Relaxed structures from a DFT study of cyclo[C(C(C)(CH3))CHCHC(CH3)CHCH] adsorbed on Ru(0001)

They can include metastable forms and reference structures, such as a clean host or a free molecule. Learned potentials proposed many of the starting structures, and made any amorphous part.

A slab (C10H10Ru100), relaxed in rev-vdW-DF2 with the first 50 atoms held:
120
Lattice="13.5531 0 0 -6.7765 11.7373 0 0 0 25" pbc="T T F"
Ru 0 1.565 6
Ru 2.711 1.565 6
Ru 5.421 1.565 6
Ru 8.132 1.565 6
Ru 10.842 1.565 6
Ru -1.355 3.912 6
Ru 1.355 3.912 6
Ru 4.066 3.912 6
Ru 6.777 3.912 6
Ru 9.487 3.912 6
Ru -2.711 6.26 6
Ru 0 6.26 6
Ru 2.711 6.26 6
Ru 5.421 6.26 6
Ru 8.132 6.26 6
Ru -4.066 8.607 6
Ru -1.355 8.607 6
Ru 1.355 8.607 6
Ru 4.066 8.607 6
Ru 6.776 8.607 6
Ru -5.421 10.955 6
Ru -2.711 10.955 6
Ru 0 10.955 6
Ru 2.711 10.955 6
Ru 5.421 10.955 6
Ru 1.355 0.782 8.138
Ru 4.066 0.782 8.138
Ru 6.777 0.782 8.138
Ru 9.487 0.782 8.138
Ru 12.198 0.782 8.138
Ru 0 3.13 8.138
Ru 2.711 3.13 8.138
Ru 5.421 3.13 8.138
Ru 8.132 3.13 8.138
Ru 10.843 3.13 8.138
Ru -1.355 5.477 8.138
Ru 1.355 5.477 8.138
Ru 4.066 5.477 8.138
Ru 6.777 5.477 8.138
Ru 9.487 5.477 8.138
Ru -2.711 7.825 8.138
Ru 0 7.825 8.138
Ru 2.711 7.825 8.138
Ru 5.421 7.825 8.138
Ru 8.132 7.825 8.138
Ru -4.066 10.172 8.138
Ru -1.355 10.172 8.138
Ru 1.355 10.172 8.138
Ru 4.066 10.172 8.138
Ru 6.777 10.172 8.138
Ru 1.359 3.901 10.246
Ru 0.01 1.563 10.277
Ru 2.709 1.573 10.284
Ru 5.42 1.569 10.271
Ru 8.13 1.568 10.274
Ru 10.843 1.56 10.272
Ru -1.344 3.902 10.28
Ru 4.058 3.903 10.283
Ru 6.774 3.907 10.274
Ru 9.481 3.909 10.272
Ru -2.725 6.26 10.25
Ru -0.004 6.272 10.28
Ru 2.715 6.261 10.27
Ru 5.428 6.258 10.274
Ru 8.127 6.258 10.278
Ru -4.063 8.605 10.27
Ru -1.359 8.619 10.262
Ru 1.359 8.611 10.268
Ru 4.072 8.609 10.279
Ru 6.776 8.606 10.276
Ru -5.42 10.944 10.28
Ru 5.423 10.95 10.268
Ru -2.707 10.958 10.277
Ru 0 10.955 10.274
Ru 2.712 10.955 10.278
Ru 1.362 0.72 12.343
Ru 4.063 0.791 12.349
Ru 6.776 0.779 12.339
Ru 9.479 0.782 12.339
Ru 12.209 0.784 12.339
Ru 5.406 3.126 12.348
Ru 8.136 3.133 12.343
Ru 10.842 3.074 12.327
Ru 4.112 5.506 12.333
Ru 6.779 5.47 12.341
Ru 9.444 5.455 12.34
Ru 5.429 7.812 12.344
Ru 8.111 7.825 12.33
Ru 2.752 7.856 12.325
Ru -4.063 10.188 12.331
Ru -1.357 10.214 12.336
Ru 1.382 10.198 12.332
Ru 4.073 10.169 12.34
Ru 6.774 10.174 12.34
Ru -0.063 3.069 12.419
Ru 2.766 3.093 12.446
Ru -1.398 5.443 12.355
Ru 1.381 5.51 12.36
Ru -2.71 7.823 12.384
Ru 0.033 7.882 12.433
C 1.324 3.872 13.64
C -2.365 6.187 14.447
C 1.326 5.054 14.482
C -1.206 5.335 14.486
C 0.128 5.906 14.459
C -2.294 7.634 14.538
C -0.939 8.184 14.546
C 0.231 7.365 14.569
H 10.231 5.722 14.732
H -1.318 4.309 14.842
H 1.16 7.794 14.947
H -0.836 9.22 14.89
H 3.357 4.786 15.136
H -4.346 7.946 15.18
H -3.353 9.422 15.172
C 2.46 5.351 15.431
C -3.338 8.34 15.379
H 2.722 6.419 15.454
H 2.182 5.047 16.456
H -3.118 8.2 16.454

A slab (C10H10Ru100), relaxed in rev-vdW-DF2 with the first 50 atoms held:
120
Lattice="13.5531 0 0 -6.7765 11.7373 0 0 0 25" pbc="T T F"
Ru 0 1.565 6
Ru 2.711 1.565 6
Ru 5.421 1.565 6
Ru 8.132 1.565 6
Ru 10.842 1.565 6
Ru -1.355 3.912 6
Ru 1.355 3.912 6
Ru 4.066 3.912 6
Ru 6.777 3.912 6
Ru 9.487 3.912 6
Ru -2.711 6.26 6
Ru 0 6.26 6
Ru 2.711 6.26 6
Ru 5.421 6.26 6
Ru 8.132 6.26 6
Ru -4.066 8.607 6
Ru -1.355 8.607 6
Ru 1.355 8.607 6
Ru 4.066 8.607 6
Ru 6.776 8.607 6
Ru -5.421 10.955 6
Ru -2.711 10.955 6
Ru 0 10.955 6
Ru 2.711 10.955 6
Ru 5.421 10.955 6
Ru 1.355 0.782 8.138
Ru 4.066 0.782 8.138
Ru 6.777 0.782 8.138
Ru 9.487 0.782 8.138
Ru 12.198 0.782 8.138
Ru 0 3.13 8.138
Ru 2.711 3.13 8.138
Ru 5.421 3.13 8.138
Ru 8.132 3.13 8.138
Ru 10.843 3.13 8.138
Ru -1.355 5.477 8.138
Ru 1.355 5.477 8.138
Ru 4.066 5.477 8.138
Ru 6.777 5.477 8.138
Ru 9.487 5.477 8.138
Ru -2.711 7.825 8.138
Ru 0 7.825 8.138
Ru 2.711 7.825 8.138
Ru 5.421 7.825 8.138
Ru 8.132 7.825 8.138
Ru -4.066 10.172 8.138
Ru -1.355 10.172 8.138
Ru 1.355 10.172 8.138
Ru 4.066 10.172 8.138
Ru 6.777 10.172 8.138
Ru 2.715 10.949 10.238
Ru 0.009 1.571 10.275
Ru 2.712 1.566 10.277
Ru 5.43 1.563 10.288
Ru 8.129 1.566 10.285
Ru 10.844 1.567 10.267
Ru -1.356 3.914 10.28
Ru 1.356 3.914 10.273
Ru 4.067 3.906 10.279
Ru 6.776 3.915 10.278
Ru 9.484 3.91 10.28
Ru -2.716 6.26 10.275
Ru -0.003 6.253 10.271
Ru 2.716 6.256 10.276
Ru 5.42 6.273 10.283
Ru 8.131 6.267 10.272
Ru -4.072 8.603 10.274
Ru -1.364 8.607 10.274
Ru 1.355 8.589 10.27
Ru 4.075 8.609 10.257
Ru 6.772 8.598 10.284
Ru -5.413 10.96 10.271
Ru -2.711 10.956 10.277
Ru -0.011 10.968 10.257
Ru 5.433 10.95 10.265
Ru 1.36 0.778 12.341
Ru 4.046 0.788 12.336
Ru 12.247 0.806 12.325
Ru 0.01 3.141 12.341
Ru 2.711 3.138 12.341
Ru 5.412 3.146 12.335
Ru 10.861 3.148 12.333
Ru 8.122 3.172 12.336
Ru 4.069 5.43 12.341
Ru -1.37 5.474 12.343
Ru 1.351 5.47 12.339
Ru 6.77 5.5 12.346
Ru 9.484 5.474 12.342
Ru -2.719 7.827 12.341
Ru -0.034 7.772 12.324
Ru -4.073 10.166 12.339
Ru -1.396 10.164 12.323
Ru 6.828 10.202 12.333
Ru 9.533 0.789 12.407
Ru 2.646 7.816 12.39
Ru 8.118 7.826 12.351
Ru 1.289 10.107 12.356
Ru 4.102 10.27 12.363
Ru 6.768 0.776 12.481
Ru 5.451 7.803 12.458
C 4.08 8.691 13.619
C 2.186 10.068 14.397
C 2.957 11.32 14.416
C 9.073 0.86 14.541
C 2.918 8.742 14.456
C 0.756 10.17 14.495
C 7.611 0.95 14.632
C 0.089 11.472 14.579
H 0.186 9.296 14.825
H 3.983 11.259 14.795
H 9.638 1.67 15.011
H 7.507 3.086 15.034
H -0.927 11.48 14.985
H 5.967 2.222 15.267
C 7.057 2.139 15.382
H 3.234 6.89 15.51
C 2.679 7.83 15.633
H 1.612 7.584 15.745
H 7.292 2.035 16.457
H 3.013 8.319 16.566

A slab (C10H10Ru100), relaxed in rev-vdW-DF2 with the first 50 atoms held:
120
Lattice="13.5531 0 0 -6.7765 11.7373 0 0 0 25" pbc="T T F"
Ru 0 1.565 6
Ru 2.711 1.565 6
Ru 5.421 1.565 6
Ru 8.132 1.565 6
Ru 10.842 1.565 6
Ru -1.355 3.912 6
Ru 1.355 3.912 6
Ru 4.066 3.912 6
Ru 6.777 3.912 6
Ru 9.487 3.912 6
Ru -2.711 6.26 6
Ru 0 6.26 6
Ru 2.711 6.26 6
Ru 5.421 6.26 6
Ru 8.132 6.26 6
Ru -4.066 8.607 6
Ru -1.355 8.607 6
Ru 1.355 8.607 6
Ru 4.066 8.607 6
Ru 6.776 8.607 6
Ru -5.421 10.955 6
Ru -2.711 10.955 6
Ru 0 10.955 6
Ru 2.711 10.955 6
Ru 5.421 10.955 6
Ru 1.355 0.782 8.138
Ru 4.066 0.782 8.138
Ru 6.777 0.782 8.138
Ru 9.487 0.782 8.138
Ru 12.198 0.782 8.138
Ru 0 3.13 8.138
Ru 2.711 3.13 8.138
Ru 5.421 3.13 8.138
Ru 8.132 3.13 8.138
Ru 10.843 3.13 8.138
Ru -1.355 5.477 8.138
Ru 1.355 5.477 8.138
Ru 4.066 5.477 8.138
Ru 6.777 5.477 8.138
Ru 9.487 5.477 8.138
Ru -2.711 7.825 8.138
Ru 0 7.825 8.138
Ru 2.711 7.825 8.138
Ru 5.421 7.825 8.138
Ru 8.132 7.825 8.138
Ru -4.066 10.172 8.138
Ru -1.355 10.172 8.138
Ru 1.355 10.172 8.138
Ru 4.066 10.172 8.138
Ru 6.777 10.172 8.138
Ru -1.34 8.611 10.231
Ru -0.005 1.567 10.277
Ru 2.71 1.565 10.267
Ru 5.419 1.561 10.274
Ru 8.127 1.561 10.272
Ru 10.847 1.557 10.272
Ru -1.361 3.907 10.258
Ru 1.355 3.91 10.271
Ru 4.063 3.907 10.278
Ru 6.776 3.908 10.274
Ru 9.492 3.887 10.258
Ru -2.708 6.268 10.26
Ru 0.006 6.267 10.27
Ru 2.712 6.259 10.284
Ru 5.419 6.264 10.279
Ru 8.125 6.269 10.277
Ru -4.067 8.608 10.287
Ru 1.361 8.61 10.277
Ru 4.066 8.604 10.276
Ru 6.768 8.606 10.252
Ru -5.427 10.951 10.28
Ru -2.705 10.952 10.273
Ru -0.005 10.956 10.276
Ru 2.709 10.953 10.278
Ru 5.423 10.953 10.289
Ru 12.193 0.73 12.341
Ru 1.371 0.762 12.332
Ru 4.061 0.776 12.341
Ru 6.77 0.777 12.342
Ru 9.459 0.756 12.334
Ru 2.739 3.117 12.334
Ru 5.419 3.133 12.342
Ru 8.094 3.098 12.326
Ru 9.433 5.443 12.348
Ru 1.394 5.503 12.344
Ru 4.067 5.47 12.34
Ru 6.728 5.455 12.338
Ru 2.707 7.823 12.342
Ru 5.435 7.818 12.339
Ru 0.014 7.867 12.323
Ru -4.068 10.216 12.343
Ru -1.364 10.153 12.338
Ru 1.354 10.173 12.34
Ru 4.064 10.171 12.342
Ru 6.791 10.155 12.342
Ru 0.007 3.128 12.384
Ru 10.819 3.085 12.418
Ru -1.317 5.523 12.354
Ru -2.735 7.867 12.416
Ru 8.16 7.824 12.465
C -3.974 7.023 13.741
C -0.248 4.726 14.436
C 11.914 2.705 14.525
C -0.299 3.281 14.538
C -2.743 4.961 14.472
C -1.424 5.559 14.486
C 9.591 5.802 14.505
C 10.726 3.505 14.568
H 0.703 5.206 14.719
H -1.329 6.586 14.847
H 11.827 1.661 14.852
H 9.81 3.056 14.956
H 0.783 1.499 15.142
H 1.768 2.982 15.129
H 7.574 6.046 15.205
C 0.766 2.58 15.352
H 8.196 4.391 15.413
C 8.469 5.457 15.453
H 0.575 2.718 16.433
H 8.764 5.693 16.491

A slab (C10H10Ru100), relaxed in rev-vdW-DF2 with the first 50 atoms held:
120
Lattice="13.5531 0 0 -6.7765 11.7373 0 0 0 25" pbc="T T F"
Ru 0 1.565 6
Ru 2.711 1.565 6
Ru 5.421 1.565 6
Ru 8.132 1.565 6
Ru 10.842 1.565 6
Ru -1.355 3.912 6
Ru 1.355 3.912 6
Ru 4.066 3.912 6
Ru 6.777 3.912 6
Ru 9.487 3.912 6
Ru -2.711 6.26 6
Ru 0 6.26 6
Ru 2.711 6.26 6
Ru 5.421 6.26 6
Ru 8.132 6.26 6
Ru -4.066 8.607 6
Ru -1.355 8.607 6
Ru 1.355 8.607 6
Ru 4.066 8.607 6
Ru 6.776 8.607 6
Ru -5.421 10.955 6
Ru -2.711 10.955 6
Ru 0 10.955 6
Ru 2.711 10.955 6
Ru 5.421 10.955 6
Ru 1.355 0.782 8.138
Ru 4.066 0.782 8.138
Ru 6.777 0.782 8.138
Ru 9.487 0.782 8.138
Ru 12.198 0.782 8.138
Ru 0 3.13 8.138
Ru 2.711 3.13 8.138
Ru 5.421 3.13 8.138
Ru 8.132 3.13 8.138
Ru 10.843 3.13 8.138
Ru -1.355 5.477 8.138
Ru 1.355 5.477 8.138
Ru 4.066 5.477 8.138
Ru 6.777 5.477 8.138
Ru 9.487 5.477 8.138
Ru -2.711 7.825 8.138
Ru 0 7.825 8.138
Ru 2.711 7.825 8.138
Ru 5.421 7.825 8.138
Ru 8.132 7.825 8.138
Ru -4.066 10.172 8.138
Ru -1.355 10.172 8.138
Ru 1.355 10.172 8.138
Ru 4.066 10.172 8.138
Ru 6.777 10.172 8.138
Ru 10.838 1.559 10.245
Ru 0.006 1.551 10.257
Ru 2.719 1.574 10.281
Ru 5.426 1.568 10.273
Ru 8.152 1.559 10.291
Ru -1.368 3.93 10.264
Ru 1.37 3.919 10.255
Ru 4.061 3.908 10.28
Ru 6.77 3.912 10.279
Ru 9.472 3.918 10.262
Ru -2.718 6.268 10.27
Ru 0.003 6.266 10.283
Ru 2.711 6.258 10.272
Ru 5.422 6.259 10.285
Ru 8.132 6.265 10.277
Ru -4.064 8.61 10.278
Ru -1.351 8.614 10.276
Ru 1.361 8.614 10.271
Ru 4.065 8.599 10.278
Ru 6.784 8.601 10.271
Ru 5.411 10.938 10.252
Ru -5.417 10.951 10.275
Ru -2.708 10.959 10.279
Ru 0.006 10.959 10.275
Ru 2.715 10.973 10.294
Ru 1.361 0.737 12.33
Ru 4.099 0.777 12.343
Ru -0.026 3.101 12.345
Ru 5.44 3.115 12.343
Ru 8.09 3.158 12.339
Ru 4.1 5.489 12.335
Ru 6.782 5.47 12.341
Ru 9.474 5.493 12.332
Ru -2.704 7.83 12.337
Ru 2.707 7.846 12.337
Ru 5.427 7.83 12.34
Ru 8.14 7.819 12.344
Ru 0.009 7.875 12.335
Ru 4.07 10.114 12.339
Ru -4.065 10.178 12.338
Ru -1.352 10.18 12.341
Ru 1.372 10.192 12.349
Ru 6.765 10.168 12.336
Ru 12.264 0.702 12.36
Ru 6.804 0.782 12.35
Ru 10.836 3.193 12.354
Ru -1.384 5.536 12.357
Ru 1.347 5.487 12.373
Ru 9.494 0.792 12.489
Ru 2.693 3.124 12.464
C 11.028 1.593 13.642
C -0.283 4.545 14.323
C 0.49 2.231 14.436
C 11.453 2.721 14.442
C -0.634 3.137 14.414
C 1.073 5.048 14.507
H -1.104 5.276 14.516
C 1.871 2.705 14.58
H 0.291 1.185 14.703
C 2.166 4.099 14.659
H 2.586 2.005 15.022
H 3.777 5.527 14.966
H 1.181 6.017 15.004
H 4.218 3.832 15.314
H 9.562 2.971 15.448
C 3.406 4.568 15.374
C 10.617 3.242 15.589
H 10.68 4.338 15.678
H 3.167 4.746 16.439
H 10.967 2.806 16.542
